Relaxed structures from a DFT study of gaseous Se(vinyl); name: vinylselenium

They can include metastable forms and fragments. An ion may have rearranged or come apart. Learned potentials proposed many of the starting structures.

The neutral form of Se(vinyl) (2 C, 3 H and 1 Se atoms, doublet), relaxed in ωB97X-D3(BJ):
6
pbc="F F F"
Se -1.899 1.034 -0.033
C 0.387 -0.586 -0.258
C -0.149 0.511 0.301
H 1.413 -0.876 -0.052
H -0.193 -1.209 -0.93
H 0.442 1.126 0.972

The cation of Se(vinyl) (2 C, 3 H and 1 Se atoms, charge +1, singlet), relaxed in ωB97X-D3(BJ):
6
pbc="F F F"
Se -0.834 -0.774 1.204
C 0.431 -0.358 -0.305
C -0.479 0.626 0.244
H 0.188 -0.833 -1.252
H 1.481 -0.321 -0.027
H -0.786 1.661 0.135

The anion of Se(vinyl) (2 C, 3 H and 1 Se atoms, charge -1, singlet), relaxed in ωB97X-D3(BJ):
6
pbc="F F F"
Se -1.954 1.09 -0.004
C 0.411 -0.588 -0.261
C -0.192 0.483 0.274
H 1.444 -0.833 -0.016
H -0.112 -1.242 -0.953
H 0.403 1.09 0.96
